Relaxed surfaces of GdCuHg6S8Zn8Se8 (Cm)

Miller indices refer to the conventional cell with roughly a = 14.1 Å, b = 8.1 Å, c = 14.1 Å, beta = 109.4°. A slab's termination, or an adsorbate's site, needn't be the most stable one. Unless it was free, the lattice is the bulk crystal's, which may come from another functional.

A (31-1) slab (3 Cu, 3 Gd, 18 Hg, 24 S, 24 Se and 24 Zn atoms, net moment 21 μB), relaxed in r2SCAN+rVV10 with the first 32 atoms held:
96
Lattice="14.0262 0 0 -4.6601 13.3118 0 0 0 25.7145" pbc="T T F"
S 3.741 12.407 11.743
Hg 3.678 0.002 11.756
Se 10.54 2.414 11.796
Se 3.523 2.642 11.795
Zn 5.846 3.446 11.762
Zn 12.784 3.39 11.822
S -1.15 5.697 11.793
S 5.871 5.74 11.801
Hg 1.193 6.692 11.795
Hg 8.228 6.683 11.783
Se 1.191 9.348 11.785
Se 8.204 9.311 11.788
Zn -3.477 10.059 11.798
Zn 3.551 10.092 11.77
Cu 5.875 13.26 11.794
S -3.433 12.378 11.869
S 6.937 12.437 13.631
Se 0.025 2.646 13.818
Se 7.036 2.729 13.821
Zn 9.445 3.394 13.754
S 2.361 5.677 13.815
S 9.378 5.701 13.816
Hg -2.313 6.661 13.816
Hg 4.681 6.687 13.834
Se -2.313 9.283 13.811
Se 4.702 9.315 13.813
Zn 0.002 10.096 13.823
Zn 7.035 10.138 13.804
Gd 2.357 13.271 13.794
Hg 13.935 0.006 13.936
Zn 2.401 3.357 13.89
S -0.113 12.411 13.972
S -1.227 5.805 7.411
S 5.792 5.582 7.459
S 3.578 12.366 7.524
Se 1.165 9.394 7.633
S -3.336 12.323 7.597
Se 3.432 2.404 7.724
Se 10.451 2.703 7.654
Se 8.163 9.343 7.653
Hg 7.817 6.841 8.115
Hg 0.879 6.901 8.143
Zn 5.485 3.462 8.238
Zn 12.524 3.72 8.187
Cu 3.119 0.131 8.326
Hg 10.28 0.227 8.301
Zn 10.305 10.211 8.252
Zn 3.288 10.266 8.272
Hg 4.782 6.532 9.555
Hg -2.271 6.552 9.593
S -0.04 12.406 9.632
Hg 2.35 13.215 9.57
Gd 0.127 0.02 9.658
Zn 2.455 3.389 9.655
Zn 0.058 10.108 9.681
Zn 7.074 10.071 9.706
Se 7.07 2.568 9.833
Se 0.023 2.795 9.791
Zn 9.429 3.347 9.79
S 2.385 5.708 9.76
S 9.378 5.67 9.761
Se 4.763 9.203 9.823
Se -2.246 9.205 9.851
S 7.045 12.38 10.002
S -3.215 12.313 15.576
Se 8.242 9.166 15.709
Se 3.591 2.384 15.789
Se 10.603 2.568 15.841
Zn -3.492 10.004 15.817
Zn -1.067 3.345 15.92
Zn 5.812 3.421 15.903
S -1.12 5.687 15.926
S 5.798 5.729 15.918
Se 1.21 9.331 15.865
Zn 3.6 10.18 15.887
Cu -1.095 13.183 15.893
Hg 8.215 6.46 15.967
Hg 1.274 6.616 15.953
S 3.575 12.515 16.031
Hg 6.371 13.226 15.988
Zn 2.22 3.611 17.308
Zn -0.435 10.357 17.279
Hg 6.303 0.284 17.403
Zn 9.058 3.545 17.377
Zn 6.919 10.264 17.359
Hg 11.298 6.815 17.459
Hg 4.329 7.038 17.54
Se 0.205 2.399 17.834
Gd -3.711 13.042 17.934
Se 6.898 2.722 17.989
Se -2.512 9.385 17.967
Se 4.734 9.521 17.972
S 7.697 12.305 17.984
S -0.535 12.503 18.024
S 2.319 5.709 18.11
S 9.23 5.667 18.166

A (010) slab (3 Cu, 3 Gd, 18 Hg, 24 S, 24 Se and 24 Zn atoms, net moment 21 μB), relaxed in r2SCAN+rVV10 with the first 48 atoms held:
96
Lattice="14.0453 0 0 4.7123 13.3118 0 0 0 27.9265" pbc="T T F"
S 17.643 12.387 11.737
Zn 15.202 3.37 11.845
Hg 8.269 13.294 11.786
Se 3.517 2.622 11.943
Se 10.54 2.622 11.937
S 8.204 5.677 11.943
S 15.226 5.677 11.937
Hg 12.892 6.663 11.915
Se 5.866 9.291 11.939
Se 12.889 9.291 11.94
Zn 17.568 10.072 11.913
Zn 8.179 3.37 12.035
Hg 5.87 6.663 11.965
Zn 10.545 10.072 11.966
S 10.621 12.387 12.142
Hg 15.292 13.294 12.093
Se 7.031 2.394 13.963
Se 14.053 2.705 13.963
Zn 4.77 3.332 13.963
Zn 11.676 3.426 13.963
S 4.689 5.653 13.963
S 11.726 5.72 13.963
Hg 9.374 6.637 13.963
Hg 16.403 6.672 13.963
Se 9.375 9.259 13.963
Se 16.398 9.328 13.963
Zn 7.051 10.039 13.963
Zn 14.05 10.114 13.963
S 7.138 12.358 13.963
S 13.855 12.413 13.963
Cu 11.735 13.24 13.963
Gd 18.727 13.247 13.963
S 10.621 12.387 15.784
Hg 15.292 13.294 15.833
Zn 8.179 3.37 15.892
Se 3.517 2.622 15.984
Se 10.54 2.622 15.99
S 8.204 5.677 15.984
S 15.226 5.677 15.99
Hg 5.87 6.663 15.962
Hg 12.892 6.663 16.012
Se 5.866 9.291 15.988
Se 12.889 9.291 15.986
Zn 10.545 10.072 15.96
Zn 17.568 10.072 16.013
Zn 15.202 3.37 16.082
Hg 8.269 13.294 16.14
S 17.643 12.387 16.189
S 15.578 5.667 7.718
Se 3.671 2.828 7.886
Se 13.037 9.588 7.858
S 10.7 12.318 7.912
Hg 13.902 7.286 8.018
Hg 4.004 0.403 8.376
Zn 1.528 3.608 8.555
Zn 10.87 10.178 8.592
S 12.007 5.634 9.545
S 6.939 12.37 9.724
S 4.952 5.826 9.792
S 14.372 12.492 9.844
Se 14.092 2.323 9.918
Se 7.169 2.793 9.896
Se 16.507 9.35 9.869
Gd 7.24 0.058 10.028
Zn 4.836 3.558 9.978
Hg 2.676 6.778 9.963
Se 9.37 9.045 10.017
Zn 14.249 10.193 9.981
Zn 12.096 3.538 10.377
Hg 9.881 6.228 10.37
Zn 7.357 10.276 10.37
Cu 0.403 0.019 10.468
Cu 0.403 0.019 17.459
Zn 12.096 3.538 17.549
Hg 9.881 6.228 17.556
Zn 7.357 10.276 17.557
Gd 7.24 0.058 17.898
Zn 4.836 3.558 17.948
Se 9.37 9.045 17.909
Zn 14.249 10.193 17.945
Se 14.092 2.323 18.008
Se 7.169 2.793 18.03
Hg 2.676 6.778 17.964
S 4.952 5.826 18.135
Se 16.507 9.35 18.057
S 14.372 12.492 18.082
S 6.939 12.37 18.203
S 12.007 5.634 18.382
Zn 10.87 10.178 19.334
Zn 1.528 3.608 19.371
Hg 4.004 0.403 19.55
Hg 13.902 7.286 19.908
Se 3.671 2.828 20.041
S 10.7 12.318 20.015
Se 13.037 9.588 20.068
S 15.578 5.667 20.209

A (31-1) slab (3 Cu, 3 Gd, 18 Hg, 24 S, 24 Se and 24 Zn atoms, net moment 21 μB), relaxed in r2SCAN+rVV10 with the first 32 atoms held:
96
Lattice="14.0262 0 0 -4.6601 13.3118 0 0 0 25.7759" pbc="T T F"
S 6.937 12.437 11.743
Se 0.025 2.646 11.93
Se 7.036 2.729 11.933
Zn 9.445 3.394 11.865
S 2.361 5.677 11.927
S 9.378 5.701 11.928
Hg -2.313 6.661 11.928
Hg 4.681 6.687 11.946
Se -2.313 9.283 11.923
Se 4.702 9.315 11.925
Zn 0.002 10.096 11.935
Zn 7.035 10.138 11.916
Gd 2.357 13.271 11.905
Hg 13.935 0.006 12.048
Zn 2.401 3.357 12.002
S -0.113 12.411 12.084
Hg 10.698 0.01 13.92
Zn -1.161 3.454 13.926
Hg 1.222 6.691 13.947
Se 8.21 9.356 13.95
Zn -3.456 10.1 13.934
S -3.266 12.415 13.907
Se 3.533 2.422 13.961
Se 10.542 2.65 13.959
Zn 5.777 3.398 13.987
S -1.136 5.748 13.965
S 5.869 5.705 13.957
Hg 8.213 6.7 13.96
Se 1.198 9.319 13.952
Zn 3.543 10.067 13.962
S 3.587 12.386 14.033
Cu -1.131 13.268 13.958
S 2.259 5.733 7.594
S 9.307 5.662 7.595
S -0.08 12.402 7.632
Se 6.99 2.747 7.749
Se 4.635 9.427 7.748
Se -2.412 9.423 7.779
Gd -4.516 13.096 7.763
Se 0.042 2.514 7.872
S 7.053 12.492 7.908
Hg 6.72 0.254 8.272
Hg 4.331 6.935 8.25
Hg 11.348 6.889 8.264
Zn 2.096 3.64 8.385
Zn 9.16 3.556 8.42
Zn -0.269 10.289 8.409
Zn 6.707 10.337 8.484
Zn 5.914 3.452 9.822
S -1.166 5.649 9.84
Hg 1.227 6.541 9.79
Hg 8.28 6.527 9.753
Zn 3.586 10.109 9.844
S 3.742 12.44 9.802
Cu 5.935 13.17 9.818
Se 10.556 2.368 9.928
Se 3.585 2.618 9.95
Zn 12.814 3.304 9.878
S 5.856 5.753 9.857
Zn -3.466 10.044 9.906
Hg -0.984 13.266 9.86
Se 8.236 9.221 9.953
Se 1.23 9.266 9.951
S -3.443 12.377 9.981
S 0.079 12.416 15.7
Se 7.048 2.571 15.922
Se -2.228 9.217 15.884
Se 4.753 9.219 15.925
Gd 0.013 0.007 16.005
Se 0.066 2.782 15.958
Zn 2.486 3.433 15.962
S 2.395 5.743 15.996
S 9.387 5.65 15.973
Zn 0.084 10.13 16.037
Zn 9.413 3.308 16.108
Zn 7.062 10.051 16.054
S 6.956 12.366 16.087
Hg -2.272 6.547 16.183
Hg 4.793 6.568 16.186
Hg 2.372 13.23 16.443
Cu 10.24 0.187 17.428
Hg 3.38 0.3 17.359
Zn 5.606 3.618 17.502
Zn 10.304 10.207 17.452
Zn 3.342 10.364 17.514
Zn 12.463 3.643 17.567
Hg 7.915 6.862 17.605
Hg 0.845 6.953 17.617
Se 10.497 2.452 18.053
Se 3.461 2.73 18.101
Se 8.187 9.359 18.111
Se 1.19 9.454 18.083
S -3.411 12.354 18.096
S 3.797 12.431 18.247
S -1.209 5.749 18.319
S 5.837 5.706 18.315

A (101) slab (3 Cu, 3 Gd, 18 Hg, 24 S, 24 Se and 24 Zn atoms, net moment 21 μB), relaxed in r2SCAN+rVV10 with the first 32 atoms held:
96
Lattice="8.0944 0 0 0 23.0012 0 0 0 25.8083" pbc="T T F"
Zn 4.047 5.77 11.771
Se 2.021 7.161 11.77
Se 6.074 7.161 11.77
Zn 0 17.237 11.756
Zn 4.047 17.261 11.83
Se 2.023 18.66 11.754
Se 6.071 18.66 11.754
Hg 4.047 0.036 11.86
Hg 0 0.061 11.885
Zn 0 5.728 11.915
Gd 0 11.61 11.907
Cu 4.047 11.589 11.931
S 2.021 1.571 11.99
S 6.074 1.571 11.99
S 2.226 12.991 11.981
S 5.868 12.991 11.981
Se 4.047 4.248 13.735
S 4.047 10.338 13.832
Zn 2.05 14.393 13.825
Zn 6.044 14.393 13.825
Se 0 15.777 13.755
Se 4.047 15.817 13.811
Zn 1.929 2.927 13.857
Zn 6.166 2.927 13.857
Hg 2.177 8.657 13.945
Hg 5.917 8.657 13.945
Hg 2.049 20.179 13.9
Hg 6.046 20.179 13.9
Se 0 4.428 13.989
S 0 21.675 13.994
S 4.047 21.725 14.04
S 0 10.121 14.054
Se 2.018 1.355 7.582
Se 6.076 1.355 7.582
Se 2.081 12.951 7.604
Se 6.014 12.951 7.604
S 2.035 7.541 7.685
S 6.06 7.541 7.685
Gd 4.047 17.206 7.724
S 1.964 18.696 7.787
S 6.131 18.696 7.787
Zn 0 11.921 8.178
Zn 0 0.267 8.286
Zn 4.047 0.289 8.283
Hg 4.047 6.257 8.303
Hg 0 6.311 8.368
Zn 4.047 11.813 8.405
Cu 0 17.779 8.352
Hg 2.001 2.826 9.742
Hg 6.094 2.826 9.742
Zn 2.106 8.627 9.714
Zn 5.989 8.627 9.714
Se 0 9.998 9.652
Zn 2.022 19.995 9.676
Zn 6.072 19.995 9.676
S 0 16.048 9.77
Se 0 21.418 9.785
Se 4.047 21.42 9.767
S 4.047 4.39 9.902
Hg 1.889 14.374 9.862
Hg 6.205 14.374 9.862
S 0 4.427 9.974
Se 4.047 10.085 10.022
S 4.047 15.882 9.957
Se 2.015 1.405 15.79
Se 6.079 1.405 15.79
Se 2.029 12.892 15.769
Se 6.065 12.892 15.769
Zn 4.047 11.46 15.867
Zn 0 22.977 15.93
Zn 4.047 0.017 15.989
Gd 4.047 5.879 16.044
S 1.79 7.235 16.039
S 6.305 7.235 16.039
Zn 0 11.508 15.96
S 2.018 18.754 16.027
S 6.076 18.754 16.027
Cu 0 5.748 16.14
Hg 0 17.164 16.092
Hg 4.047 17.196 16.161
Zn 1.96 9.089 17.344
Zn 6.134 9.089 17.344
Zn 2.019 20.575 17.376
Zn 6.075 20.575 17.376
Hg 1.855 3.35 17.473
Hg 6.239 3.35 17.473
Hg 2.025 14.732 17.582
Hg 6.069 14.732 17.582
Se 4.047 10.134 17.896
Se 0 10.264 18.034
Se 0 21.702 17.989
Se 4.047 21.686 18.004
S 4.047 4.419 18.184
S 0 4.738 18.178
S 0 15.941 18.306
S 4.047 15.924 18.343

A (11-3) slab (3 Cu, 3 Gd, 18 Hg, 24 S, 24 Se and 24 Zn atoms, net moment 21 μB), relaxed in r2SCAN+rVV10 with the first 32 atoms held:
96
Lattice="8.1054 0 0 -0.003 22.9431 0 0 0 25.8457" pbc="T T F"
Hg 4.169 0.079 11.802
Se 2.028 4.241 11.799
S 2.032 9.974 11.799
S 6.077 9.956 11.759
S 2.099 21.403 11.807
Gd 8.076 22.918 11.819
Zn 0.069 5.706 11.908
Hg 4.066 11.492 11.874
Hg 8.1 11.462 11.864
Zn 4.053 17.282 11.936
S 6.026 21.289 11.924
Se 6.08 4.377 11.982
Zn 3.986 5.702 11.957
Se 2.016 15.879 12.022
Se 6.071 15.858 11.992
Zn 8.088 17.29 11.982
S -0.001 7.085 13.775
S 4.053 7.095 13.797
S 4.207 18.719 13.755
S 7.919 18.704 13.798
Zn 2.06 2.98 13.896
Hg 2.02 8.601 13.934
Hg 6.085 8.624 13.929
Cu 6.082 20.045 13.857
Se 4.056 1.517 14.02
Zn 6.052 2.951 13.985
Se 4.05 13.001 14.027
Se 8.1 12.984 14
Zn 2.006 14.389 13.997
Zn 6.087 14.381 13.962
Hg 1.991 19.95 13.991
Se 0.007 1.567 14.087
S 1.999 15.646 7.474
S 6.103 15.649 7.458
S 6.031 4.351 7.619
Gd 4.014 5.925 7.631
S 2.207 4.14 7.762
Se 2.057 9.839 7.771
Se 6.052 9.849 7.758
Se 2.01 21.444 7.778
Se 6.055 21.498 7.852
Hg 4.055 16.828 8.156
Hg 8.102 16.901 8.214
Hg 0.129 5.308 8.278
Zn 0.006 22.623 8.344
Zn 0.002 10.98 8.361
Zn 4.054 11.039 8.398
Zn 4.009 22.604 8.426
S 3.836 1.508 9.72
S 0.112 1.551 9.657
Cu 2.01 2.891 9.705
S 0.005 12.816 9.677
S 4.045 12.865 9.708
Hg 2.005 14.482 9.733
Hg 6.097 14.454 9.703
Hg 5.968 2.833 9.804
Zn 2.03 20.132 9.827
Zn 6.079 8.644 9.877
Zn 2.024 8.672 9.913
Se 4.041 18.713 9.938
Zn 6.048 20.144 9.878
Se 4.047 7.227 10.032
Se 0.006 7.254 9.998
Se 8.094 18.753 9.996
Se 6.083 21.592 15.729
S 2.043 4.272 15.83
S 6.08 4.298 15.87
S 1.932 15.719 15.897
Gd 4.095 17.191 15.935
Hg 0.026 5.859 16.047
Se 2.043 10.187 15.986
Se 6.093 10.27 15.993
S 6.132 15.57 15.952
Hg 7.986 17.33 15.978
Se 2.02 21.694 15.967
Zn 4.122 0.047 16.065
Zn 8.039 0.042 16.123
Hg 4.047 5.87 16.079
Zn 0.078 11.659 16.112
Zn 4.009 11.66 16.129
Cu 2.066 14.017 17.3
Hg 2.027 2.376 17.432
Zn 6.103 19.933 17.414
Hg 6.076 2.42 17.471
Zn 2.033 8.379 17.538
Zn 6.093 8.415 17.497
Zn 1.977 19.874 17.511
Hg 6.125 13.38 17.904
S 0.325 12.828 18.045
S 4.063 1.14 18.091
S 8.096 1.162 18.127
S 3.806 12.865 18.05
Se 4.076 7.334 18.229
Se 8.103 7.313 18.211
Se 8.065 18.802 18.183
Se 4.062 18.882 18.165

A (11-2) slab (2 Cu, 2 Gd, 12 Hg, 16 S, 16 Se and 16 Zn atoms, net moment 14 μB), relaxed in r2SCAN+rVV10 with the first 25 atoms held:
64
Lattice="8.1054 0 0 4.0608 17.7051 0 0 0 25.1233" pbc="T T F"
S 4.063 2.707 10.589
S 8.117 2.722 10.607
S 10.226 11.565 10.655
S 6.048 11.481 10.796
Zn 10.184 16.444 11.65
Zn 4.076 7.584 11.728
Zn 6.071 16.437 11.743
Zn 8.11 7.603 11.771
Se 2.039 6.239 12.134
Se 6.093 6.211 12.11
Se 4.075 15.049 12.107
Se 8.131 15.113 12.16
Hg 4.088 1.935 12.999
Hg 8.122 1.904 12.996
Cu 6.104 10.715 12.963
Hg 10.119 10.653 13.115
S 6.099 0.413 13.24
S 4.229 9.4 13.169
S 7.941 9.396 13.214
S 2.054 0.44 13.274
Zn 2.028 5.242 14.4
Zn 6.109 5.226 14.367
Zn 4.152 14.016 14.362
Zn 8.069 14.024 14.41
Se 6.111 12.566 14.592
S 3.754 13.786 7.747
S 1.796 4.69 7.767
S 6.34 4.734 7.754
Hg 4.064 5.259 7.792
S 8.375 13.88 7.796
Hg 6.044 14.4 7.84
Hg 8.163 6.37 8.265
Cu 10.171 15.087 8.301
Se 4.049 8.161 9.277
Se 6.09 17.112 9.318
Se 10.161 17.227 9.288
Se 8.109 8.597 9.419
Zn 4.014 0.668 9.662
Zn 8.172 0.705 9.652
Zn 2.222 9.577 9.699
Zn 5.875 9.559 9.747
Hg 4.117 13.28 10.211
Gd 8.106 13.06 10.289
Hg 2.027 4.271 10.414
Hg 6.102 4.269 10.356
Se 8.125 3.912 14.644
Se 10.162 12.753 14.628
Se 4.067 3.935 14.653
Gd 4.126 8.384 15.675
Hg 8.09 8.422 15.717
Hg 10.148 16.94 15.819
Hg 6.12 16.988 15.875
S 6.151 6.805 16.021
S 2.019 6.901 15.958
S 4.094 15.554 16.013
S 8.122 15.53 16.093
Zn 4.074 2.305 16.457
Zn 8.12 2.303 16.458
Zn 6.141 11.335 16.601
Zn 10.126 11.362 16.577
Se 6.096 1.446 17.314
Se 2.046 1.488 17.347
Se 8.144 10.404 17.48
Se 4.069 10.517 17.496
